Relaxed surfaces of O6Th2Y2S7Zn6 (P-4m2)

Miller indices refer to the conventional cell with roughly a = 3.9 Å, c = 27.6 Å. A slab's termination, or an adsorbate's site, needn't be the most stable one. Unless it was free, the lattice is the bulk crystal's, which may come from another functional.

A (001) slab (12 O, 14 S, 4 Th, 4 Y and 12 Zn atoms), relaxed in r2SCAN with the first 32 atoms held:
46
Lattice="5.5377 0 0 0 5.5377 0 0 0 43.1268" pbc="T T F"
Zn 4.153 1.384 13.017
Zn 1.384 4.153 13.017
S 0 0 14.319
S 2.769 2.769 14.319
Zn 1.384 1.384 15.621
Zn 4.153 4.153 15.621
S 2.769 0 16.921
S 0 2.769 16.921
Zn 4.153 1.384 18.22
Zn 1.384 4.153 18.22
S 0 0 19.541
S 2.769 2.769 19.541
Y 1.384 1.384 21.543
Y 4.153 4.153 21.543
O 2.769 0 22.563
O 0 2.769 22.563
O 0 0 22.726
O 2.769 2.769 22.726
Th 4.153 1.384 24.056
Th 1.384 4.153 24.056
O 0 0 25.469
O 2.769 0 25.469
O 0 2.769 25.469
O 2.769 2.769 25.469
Th 1.384 1.384 26.882
Th 4.153 4.153 26.882
O 0 0 28.211
O 2.769 2.769 28.211
O 2.769 0 28.375
O 0 2.769 28.375
Y 4.153 1.384 29.395
Y 1.384 4.153 29.395
Zn 4.153 1.384 8.867
S 2.655 2.883 9.05
S 0.114 5.424 9.05
Zn 1.384 1.384 10.392
Zn 4.153 4.153 10.392
S 2.774 0.005 11.716
S 5.532 2.764 11.716
S 2.759 2.779 31.395
S 0.01 5.528 31.395
Zn 1.384 1.384 32.739
Zn 4.153 4.153 32.739
S 2.885 0.116 34.075
S 5.422 2.653 34.075
Zn 1.384 4.153 34.23

A (1 1 10) slab (36 O, 42 S, 12 Th, 12 Y and 36 Zn atoms), relaxed in r2SCAN:
138
Lattice="5.5377 0 0 0 39.029 0 0 0 25.9824" pbc="T T F"
S 5.507 11.232 7.793
S 0.004 7.374 7.9
S 5.218 15.226 7.92
O 2.632 27.15 8.038
S 0.029 3.543 8.051
O 2.877 19.554 8.145
O 5.511 19.593 8.158
O 5.425 23.41 8.163
O 2.783 23.46 8.246
Y 3.869 28.887 8.17
S 0.048 34.944 8.243
S 0.036 38.755 8.156
Zn 4.435 13.151 8.346
Y 4.249 17.812 8.323
Th 4.149 21.461 8.264
Th 4.072 25.309 8.319
S 0.046 31.084 8.311
Zn 4.478 9.318 8.4
O 5.272 27.421 8.386
Zn 4.499 5.48 8.537
Zn 4.506 1.651 8.666
Zn 4.544 33.034 8.833
Zn 4.512 36.862 8.767
Zn 1.318 11.228 9.694
Zn 1.354 7.405 9.787
S 2.703 9.312 9.835
S 2.62 13.158 9.764
Zn 1.366 3.585 9.942
O 2.786 17.423 9.929
Y 1.282 27.093 9.857
S 2.727 5.492 9.983
O 0.036 17.544 10.048
Th 1.414 19.461 9.961
S 2.736 1.677 10.111
Y 1.377 15.7 10.122
O 2.782 21.439 10.097
O 5.512 21.476 10.143
Th 1.347 23.39 10.075
O 5.461 25.29 10.118
Zn 1.386 34.979 10.14
Zn 1.368 38.8 10.051
O 2.738 25.441 10.23
S 2.742 36.896 10.207
Zn 1.31 31.163 10.279
S 2.747 33.067 10.27
S 2.759 29.332 10.517
S 5.476 11.227 11.637
S 5.512 7.407 11.73
Zn 4.118 9.326 11.739
O 0.006 15.385 11.836
S 5.521 3.608 11.892
Zn 4.139 5.518 11.885
O 2.774 15.496 11.943
Zn 4.13 1.721 12.022
Th 4.152 17.445 11.987
O 0 19.427 12.04
O 2.78 19.427 12.041
Y 4.093 25.111 11.979
S 5.524 38.847 11.997
Y 4.134 13.68 12.102
Th 4.151 21.393 12.136
O 2.728 23.316 12.07
S 5.526 35.045 12.079
Zn 4.142 36.947 12.117
O 5.498 23.451 12.221
S 5.521 31.281 12.221
Zn 4.116 33.159 12.207
S 5.534 27.498 12.356
Zn 4.176 29.366 12.421
Zn 1.407 7.442 13.561
S 2.765 9.31 13.626
Zn 1.347 3.649 13.775
S 2.752 5.527 13.761
O 2.73 13.358 13.761
Th 1.382 15.415 13.847
S 2.757 1.763 13.904
O 5.497 13.492 13.912
O 0.012 17.381 13.941
O 2.769 17.381 13.942
Y 1.365 23.128 13.88
Zn 1.373 38.89 13.866
Y 1.325 11.697 14.004
Th 1.383 19.363 13.995
O 0.005 21.312 14.039
Zn 1.361 35.087 13.961
S 2.755 36.99 13.986
O 2.775 21.423 14.147
Zn 1.37 31.29 14.097
S 2.753 33.2 14.09
Zn 1.349 27.482 14.243
S 2.707 25.581 14.346
S 2.743 29.401 14.253
S 5.528 7.476 15.466
S 5.516 3.741 15.713
Zn 4.079 5.645 15.704
Zn 4.155 1.829 15.842
O 5.507 11.367 15.752
O 2.743 15.332 15.839
S 5.51 38.941 15.775
O 2.692 11.518 15.864
Th 4.116 13.418 15.907
O 0.014 15.369 15.885
O 2.805 19.264 15.934
Y 4.146 21.108 15.861
S 5.505 35.131 15.871
Zn 4.137 37.037 15.932
Th 4.183 17.347 16.021
S 5.496 31.316 16
Zn 4.135 33.223 16.04
Y 4.051 9.715 16.125
O 0.018 19.386 16.054
S 5.472 27.496 16.148
S 5.389 23.65 16.218
Zn 4.123 29.403 16.196
Zn 4.087 25.58 16.289
Zn 1.775 3.774 17.149
Zn 1.743 38.975 17.215
Zn 1.738 35.157 17.316
Zn 1.73 31.328 17.445
O 2.503 9.387 17.597
Zn 1.667 23.657 17.637
Zn 1.709 27.49 17.582
S 2.817 1.864 17.739
S 2.814 5.724 17.671
Th 1.303 11.499 17.664
O 0.014 13.348 17.737
Th 1.381 15.347 17.718
Y 1.481 18.996 17.66
Y 1.1 7.921 17.812
O 2.657 13.398 17.82
O 2.742 17.215 17.825
O 0.108 17.254 17.838
S 2.805 37.082 17.827
O 5.401 9.658 17.944
S 2.797 33.265 17.931
S 2.449 21.582 18.062
S 2.773 29.434 18.082
S 2.738 25.576 18.19

A (001) slab (6 O, 7 S, 2 Th, 2 Y and 6 Zn atoms), relaxed in r2SCAN with the first 13 atoms held:
23
Lattice="3.9157 0 0 0 3.9157 0 0 0 41.1245" pbc="T T F"
Th 0 1.958 13.149
O 0 0 14.478
O 1.958 1.958 14.642
Y 1.958 0 15.662
S 0 0 17.664
Zn 0 1.958 18.985
S 1.958 1.958 20.284
Zn 1.958 0 21.584
S 0 0 22.886
Zn 0 1.958 24.187
S 1.958 1.958 25.489
Zn 1.958 0 26.791
S 0 0 28.093
Y 0 1.958 7.832
O 0 0 8.872
O 1.958 1.958 8.913
Th 1.958 0 10.323
O 0 0 11.676
O 1.958 1.958 11.753
Zn 0 1.958 29.431
S 1.958 1.958 30.674
Zn 1.958 0 32.062
S 0 0 33.224

A (101) slab (18 O, 21 S, 6 Th, 6 Y and 18 Zn atoms), relaxed in r2SCAN with the first 23 atoms held:
69
Lattice="3.9157 0 0 0 27.7841 0 0 0 26.8634" pbc="T T F"
S 1.958 13.34 11.687
O 0 27.232 11.687
Th 1.958 0.847 11.886
Zn 0 14.629 11.87
O 0 2.163 12.073
S 1.958 18.494 12.42
S 0 5.317 12.522
Zn 0 19.779 12.603
Zn 1.958 6.625 12.708
O 1.958 24.079 13.215
S 0 10.487 13.258
Zn 1.958 11.776 13.441
Th 0 25.558 13.426
O 1.958 26.956 13.625
O 1.958 2.049 14.034
S 0 15.642 13.992
Y 0 3.059 14.178
Zn 1.958 16.931 14.175
S 0 20.812 14.728
S 1.958 7.635 14.83
Zn 0 8.922 15.013
Y 1.958 22.794 15.01
O 0 23.965 15.177
S 1.958 13.816 7.782
O 0 27.646 7.776
Th 1.958 1.286 8.05
O 0 2.49 8.193
Zn 0 14.683 8.449
S 1.958 18.999 8.513
S 0 5.87 8.658
Zn 0 19.88 9.232
S 0 10.966 9.314
O 1.958 24.857 9.347
Zn 1.958 6.781 9.352
Zn 1.958 12.183 9.47
Th 0 26.12 9.52
O 1.958 27.607 9.747
O 1.958 2.563 10.091
Y 0 3.562 10.166
S 0 16.211 10.18
Zn 1.958 17.477 10.276
S 0 21.425 10.905
Zn 0 9.564 11.034
Y 1.958 23.431 11.048
S 1.958 8.246 11.086
O 0 24.54 11.284
S 1.958 12.88 15.534
O 0 26.713 15.571
Zn 0 14.213 15.805
Th 1.958 0.194 15.857
O 0 1.616 15.991
S 1.958 18.031 16.269
S 0 4.816 16.428
Zn 1.958 6.099 16.565
Zn 0 19.365 16.583
Zn 1.958 11.092 16.806
O 1.958 23.497 17.103
S 0 9.978 17.227
Th 0 24.957 17.328
Zn 1.958 16.171 17.535
O 1.958 26.294 17.462
Y 0 2.554 17.865
S 0 15.052 17.948
O 1.958 1.749 18.031
Zn 0 8.006 18.396
S 0 20.529 18.539
S 1.958 6.964 18.777
Y 1.958 22.39 18.931
O 0 23.623 19.154

A (201) slab (36 O, 42 S, 12 Th, 12 Y and 36 Zn atoms), relaxed in r2SCAN with the first 54 atoms held:
138
Lattice="3.9157 0 0 0 55.1527 0 0 0 27.3375" pbc="T T F"
O 1.958 24.4 11.51
O 0 52.139 11.521
Th 0 25.889 11.616
O 1.958 27.298 11.716
O 0 54.875 11.716
Th 1.958 1.131 11.816
O 0 2.458 11.911
O 1.958 30.197 11.922
Y 0 31.214 11.995
S 0 5.635 12.137
Zn 1.958 6.953 12.231
S 1.958 35.825 12.323
Zn 0 37.121 12.415
S 0 10.844 12.507
Zn 1.958 12.142 12.6
S 1.958 41.017 12.692
Zn 0 42.315 12.785
S 0 16.038 12.877
Zn 1.958 17.336 12.97
S 1.958 46.209 13.062
S 0 21.246 13.248
Zn 0 47.505 13.154
Y 1.958 23.244 13.39
O 0 24.424 13.474
O 1.958 51.837 13.462
Th 0 53.326 13.568
O 0 27.159 13.669
O 1.958 54.736 13.669
Th 1.958 28.569 13.769
O 1.958 2.482 13.875
Y 0 3.499 13.947
O 0 29.895 13.863
S 0 33.072 14.09
Zn 1.958 34.39 14.183
S 1.958 8.109 14.276
Zn 0 9.406 14.368
S 0 38.281 14.46
S 1.958 13.302 14.645
Zn 1.958 39.58 14.553
Zn 0 14.6 14.738
S 0 43.475 14.83
Zn 1.958 44.774 14.922
S 1.958 18.494 15.015
Zn 0 19.789 15.107
S 0 48.684 15.201
Y 1.958 50.681 15.343
O 1.958 24.122 15.415
O 0 51.861 15.427
Th 0 25.611 15.521
O 1.958 27.02 15.622
O 0 54.597 15.622
Th 1.958 0.853 15.722
O 0 2.18 15.816
O 1.958 29.919 15.828
O 0 55 7.791
Th 1.958 1.285 7.967
O 0 2.501 8.023
O 1.958 30.636 7.994
S 0 5.896 8.207
Y 0 31.483 8.3
S 1.958 36.035 8.328
S 0 11.073 8.542
S 1.958 41.218 8.721
Zn 1.958 6.834 8.843
S 0 16.27 8.922
Zn 0 37.023 8.945
Zn 1.958 12.049 9.15
S 1.958 46.408 9.109
Zn 0 42.199 9.329
Zn 1.958 17.261 9.549
S 0 21.685 9.456
Y 1.958 23.616 9.518
O 0 24.787 9.581
O 1.958 52.335 9.564
Th 0 53.599 9.65
O 0 27.684 9.773
Zn 0 47.36 9.764
O 1.958 55.107 9.761
O 1.958 2.715 9.909
Y 0 3.712 9.92
Th 1.958 28.822 9.895
O 0 30.277 9.983
S 0 33.404 10.161
Zn 1.958 34.737 10.266
S 1.958 8.442 10.449
Zn 0 9.732 10.424
S 0 38.578 10.595
Zn 1.958 39.9 10.627
S 1.958 13.612 10.803
Zn 0 14.93 10.794
S 0 43.769 10.97
Zn 1.958 45.078 11.015
Zn 0 20.184 11.124
S 1.958 18.826 11.182
S 0 49.007 11.317
Y 1.958 51.026 11.369
S 0 5.411 16.011
Y 0 30.886 15.987
Zn 1.958 6.73 16.139
S 1.958 35.618 16.151
S 0 10.585 16.379
Zn 0 36.885 16.365
Zn 1.958 11.9 16.53
S 1.958 40.779 16.541
S 0 15.782 16.742
Zn 0 42.081 16.735
Zn 1.958 17.084 16.881
S 1.958 46.02 16.919
S 0 21.03 17.139
Zn 0 47.372 17.166
Y 1.958 23.026 17.412
O 0 24.159 17.441
O 1.958 51.595 17.359
Zn 1.958 33.808 17.529
Th 0 53.084 17.481
O 1.958 54.441 17.501
Y 0 3.299 17.633
O 0 26.794 17.592
Th 1.958 28.273 17.708
O 0 29.459 17.73
O 1.958 2.529 17.81
Zn 0 8.799 17.778
S 0 32.798 18.018
Zn 1.958 38.996 17.955
Zn 0 13.993 18.141
S 1.958 7.728 18.244
Zn 1.958 44.222 18.293
Zn 0 19.175 18.44
S 0 37.946 18.419
S 1.958 12.936 18.603
S 0 43.153 18.773
S 1.958 18.141 18.953
S 0 48.74 18.97
Y 1.958 50.632 19.263
O 1.958 24.08 19.356
Th 0 25.407 19.36
O 0 51.861 19.404
O 1.958 26.797 19.534

A (100) slab (36 O, 42 S, 12 Th, 12 Y and 36 Zn atoms), relaxed in r2SCAN:
138
Lattice="3.9157 0 0 0 55.0135 0 0 0 27.3671" pbc="T T F"
O 0 2.503 7.522
O 0 54.847 7.509
Th 1.958 1.277 7.582
S 0 5.973 7.551
S 0 11.3 7.68
S 0 16.576 7.874
Y 1.958 23.843 8.02
O 0 25.082 7.977
Zn 1.958 6.947 8.152
S 0 21.953 8.202
Zn 1.958 12.294 8.266
Zn 1.958 17.57 8.477
Y 0 3.835 9.325
O 1.958 2.838 9.401
O 1.958 0.075 9.467
S 1.958 46.266 9.545
O 1.958 52.303 9.471
Th 0 53.581 9.459
Zn 0 9.959 9.564
S 1.958 8.659 9.656
S 1.958 13.956 9.831
Zn 0 15.271 9.777
S 1.958 41.002 9.756
S 1.958 35.826 9.936
Zn 0 20.533 9.962
O 1.958 24.635 10.001
Th 0 26.13 9.985
O 1.958 27.457 10.038
O 1.958 30.736 10.045
S 1.958 19.202 10.053
Zn 0 47.288 10.101
Y 0 31.532 10.319
Zn 0 42.042 10.263
Zn 0 36.872 10.46
O 0 2.717 11.389
S 0 5.894 11.406
S 0 49.113 11.447
Y 1.958 51.143 11.359
O 0 52.259 11.439
O 0 54.973 11.408
Th 1.958 1.39 11.455
Zn 1.958 7.208 11.513
Zn 1.958 45.098 11.547
S 0 11.246 11.565
Zn 1.958 12.549 11.698
S 0 43.799 11.705
S 0 16.486 11.81
Zn 1.958 39.893 11.786
Zn 1.958 17.813 11.926
Th 1.958 28.877 11.882
S 0 38.583 11.948
Y 1.958 23.618 11.962
O 0 24.834 11.952
O 0 27.564 11.99
O 0 30.275 12.009
Zn 1.958 34.782 12.02
S 0 21.656 12.069
S 0 33.476 12.13
Y 0 3.879 13.319
O 1.958 0.011 13.429
O 1.958 2.89 13.386
S 1.958 8.564 13.421
Zn 0 9.86 13.401
S 1.958 46.496 13.433
Zn 0 47.816 13.437
O 1.958 52.121 13.404
Th 0 53.592 13.419
Zn 0 15.086 13.645
S 1.958 13.765 13.674
S 1.958 41.272 13.693
Zn 0 42.593 13.722
S 1.958 18.99 13.934
Zn 0 20.309 13.93
Th 0 26.086 13.948
O 1.958 27.518 13.938
S 1.958 36.07 13.946
O 1.958 24.614 13.964
O 1.958 30.397 13.981
Y 0 31.386 14.048
Zn 0 37.367 13.966
S 0 5.969 15.238
Zn 1.958 7.275 15.347
S 0 49.163 15.298
O 0 0.057 15.377
O 0 2.768 15.359
S 0 11.076 15.419
Zn 1.958 45.32 15.441
Y 1.958 51.125 15.405
O 0 52.341 15.415
Th 1.958 1.37 15.485
Zn 1.958 12.386 15.582
S 0 43.993 15.557
S 0 16.293 15.662
Zn 1.958 40.055 15.669
Zn 1.958 17.591 15.821
S 0 38.752 15.802
S 0 21.606 15.92
O 0 24.753 15.929
Th 1.958 28.897 15.912
Zn 1.958 34.715 15.854
Y 1.958 23.636 16.008
O 0 27.466 15.959
O 0 30.224 15.978
S 0 33.401 15.961
Zn 0 9.365 16.907
Y 0 4.026 17.048
Zn 0 14.535 17.104
O 1.958 3.229 17.322
Zn 0 19.781 17.266
S 1.958 46.709 17.314
O 1.958 54.964 17.33
S 1.958 8.32 17.431
Zn 0 48.04 17.405
O 1.958 52.141 17.366
Th 0 53.637 17.382
S 1.958 41.462 17.536
S 1.958 13.496 17.611
Zn 0 42.777 17.59
S 1.958 36.166 17.711
S 1.958 18.759 17.822
Zn 0 37.466 17.803
O 1.958 24.797 17.896
Th 0 26.074 17.908
O 1.958 27.582 17.9
O 1.958 30.345 17.966
Y 0 31.342 18.042
Zn 1.958 45.077 18.89
Zn 1.958 39.8 19.101
Zn 1.958 34.454 19.216
S 0 49.46 19.165
Y 1.958 51.35 19.347
O 0 52.589 19.39
S 0 44.083 19.493
S 0 38.806 19.687
Th 1.958 28.784 19.785
O 0 30.01 19.845
S 0 33.48 19.817
O 0 27.34 19.858
